Relaxed structures: InAs0.5625P0.4375/In0.5625Al0.4375As0.125P0.875 on InP(110)

Each layer is strained to the substrate's lattice, and an alloy is one quasirandom cell.

Bulk In0.5625Al0.4375As0.125P0.875, strained in its (110) plane (7 Al, 2 As, 9 In and 14 P atoms), relaxed in r2SCAN+rVV10:
32
Lattice="8.3226 0 0 0 11.77 0 0 0 7.9458" pbc="T T T"
P 6.131 4.586 0.983
In 0.029 5.897 1.029
Al 4.138 5.922 1.018
P 2.203 10.194 0.992
In 0.029 11.665 0.999
Al 4.133 11.7 1.025
P 2.2 4.47 1.088
P 6.122 10.303 1.097
P 4.05 1.472 2.874
Al 2.12 8.75 2.92
As 0.106 1.63 2.97
Al 2.182 3.001 2.963
In 6.146 2.995 2.961
P 4.163 7.365 2.972
P 8.313 7.563 2.954
Al 6.195 8.797 2.957
P 2.209 4.449 4.87
In 0.039 5.922 4.928
Al 4.134 5.924 4.941
P 6.226 10.21 4.865
In 4.164 11.721 4.932
P 6.129 4.567 4.976
As 2.097 10.103 4.974
In 8.317 11.7 4.962
P 8.31 1.499 6.962
In 2.131 2.937 6.966
In 6.186 2.957 6.973
P 4.049 7.258 6.961
P 0.104 7.45 6.973
Al 2.131 8.733 7.018
In 6.185 8.765 6.975
P 4.167 1.357 7.056

A superlattice of the two layers (14 Al, 22 As, 50 In and 42 P atoms), relaxed in r2SCAN:
128
Lattice="8.3226 0 0 0 11.77 0 0 0 33.0985" pbc="T T T"
In 4.145 5.953 1.047
As 2.089 10.179 0.985
In 4.188 11.746 1.041
In 8.301 11.747 1.049
As 2.083 4.375 1.098
As 6.242 4.421 1.145
In 0.019 5.949 1.099
P 6.24 10.259 1.081
As 4.176 1.389 3.252
As 8.31 1.379 3.273
In 2.078 2.919 3.266
In 6.246 2.972 3.326
As 4.175 7.352 3.27
As 8.31 7.358 3.295
In 2.08 8.885 3.284
In 6.244 8.925 3.264
As 2.075 4.39 5.429
P 6.25 4.389 5.44
P 2.072 10.258 5.426
P 6.25 10.253 5.443
In 4.164 11.686 5.416
In 4.208 5.888 5.456
In 8.278 5.901 5.464
In 8.32 11.721 5.47
In 6.279 2.932 7.521
P 4.176 7.345 7.549
P 8.309 7.356 7.549
In 2.085 8.783 7.507
As 4.175 1.412 7.551
P 8.306 1.415 7.55
In 2.04 2.887 7.566
In 6.238 8.826 7.564
As 2.075 4.391 9.703
As 6.246 4.391 9.694
In 4.162 5.941 9.675
In 8.321 5.946 9.662
As 2.073 10.241 9.695
P 6.249 10.244 9.695
In 4.206 11.73 9.716
In 8.277 11.76 9.658
As 4.179 1.415 11.892
As 8.302 1.403 11.864
In 2.075 2.938 11.878
In 6.245 2.993 11.911
As 4.175 7.337 11.905
As 8.305 7.336 11.871
In 2.074 8.864 11.929
In 6.246 8.911 11.874
P 6.243 4.382 14.037
P 6.244 10.253 14.045
In 4.163 11.703 14.047
As 2.076 4.376 14.062
In 4.202 5.883 14.097
In 8.278 5.898 14.052
P 2.075 10.266 14.051
In 8.317 11.739 14.058
P 8.312 1.448 16.133
In 6.24 2.94 16.137
P 8.319 7.4 16.103
In 2.118 8.814 16.146
In 2.079 2.909 16.231
P 4.157 7.279 16.238
In 6.197 8.823 16.169
As 4.169 1.33 16.257
P 6.138 4.575 18.104
In 0.016 5.912 18.161
Al 4.157 5.924 18.198
In 0.009 11.695 18.178
P 2.196 4.499 18.251
P 2.186 10.277 18.266
P 6.129 10.31 18.277
Al 4.142 11.694 18.265
P 4.056 1.507 20.065
As 0.103 1.669 20.137
Al 2.183 3.034 20.13
In 6.148 3.024 20.117
P 4.167 7.373 20.147
P 8.316 7.567 20.102
Al 2.119 8.756 20.11
Al 6.202 8.8 20.126
P 2.211 4.47 22.042
P 6.228 10.224 22.027
P 6.129 4.589 22.139
In 0.04 5.94 22.091
Al 4.135 5.943 22.116
In 4.164 11.735 22.108
In 8.319 11.719 22.122
As 2.097 10.116 22.156
P 8.311 1.513 24.13
In 2.131 2.951 24.131
In 6.189 2.976 24.138
P 4.051 7.28 24.13
P 0.105 7.466 24.142
In 6.188 8.785 24.144
P 4.17 1.375 24.225
Al 2.13 8.75 24.197
P 6.131 4.599 26.103
In 0.027 5.915 26.148
Al 4.139 5.938 26.124
P 2.201 10.215 26.111
In 0.028 11.689 26.125
Al 4.133 11.719 26.136
P 2.199 4.488 26.194
P 6.122 10.323 26.213
P 4.046 1.49 27.98
Al 2.121 8.767 28.03
As 0.106 1.65 28.108
Al 2.182 3.023 28.069
In 6.144 3.012 28.09
P 4.165 7.384 28.067
P 8.314 7.582 28.078
Al 6.197 8.814 28.07
P 2.206 4.485 29.962
Al 4.137 5.95 30.032
P 6.228 10.226 29.977
In 4.162 11.727 30.03
P 6.132 4.598 30.104
In 0.035 5.937 30.053
As 2.091 10.114 30.084
In 8.316 11.702 30.093
In 2.099 2.931 32.017
P 4.065 7.344 31.992
P 4.177 1.459 32.073
P 8.307 1.489 32.1
In 6.224 2.968 32.078
P 0.092 7.423 32.132
Al 2.098 8.709 32.101
In 6.22 8.785 32.088
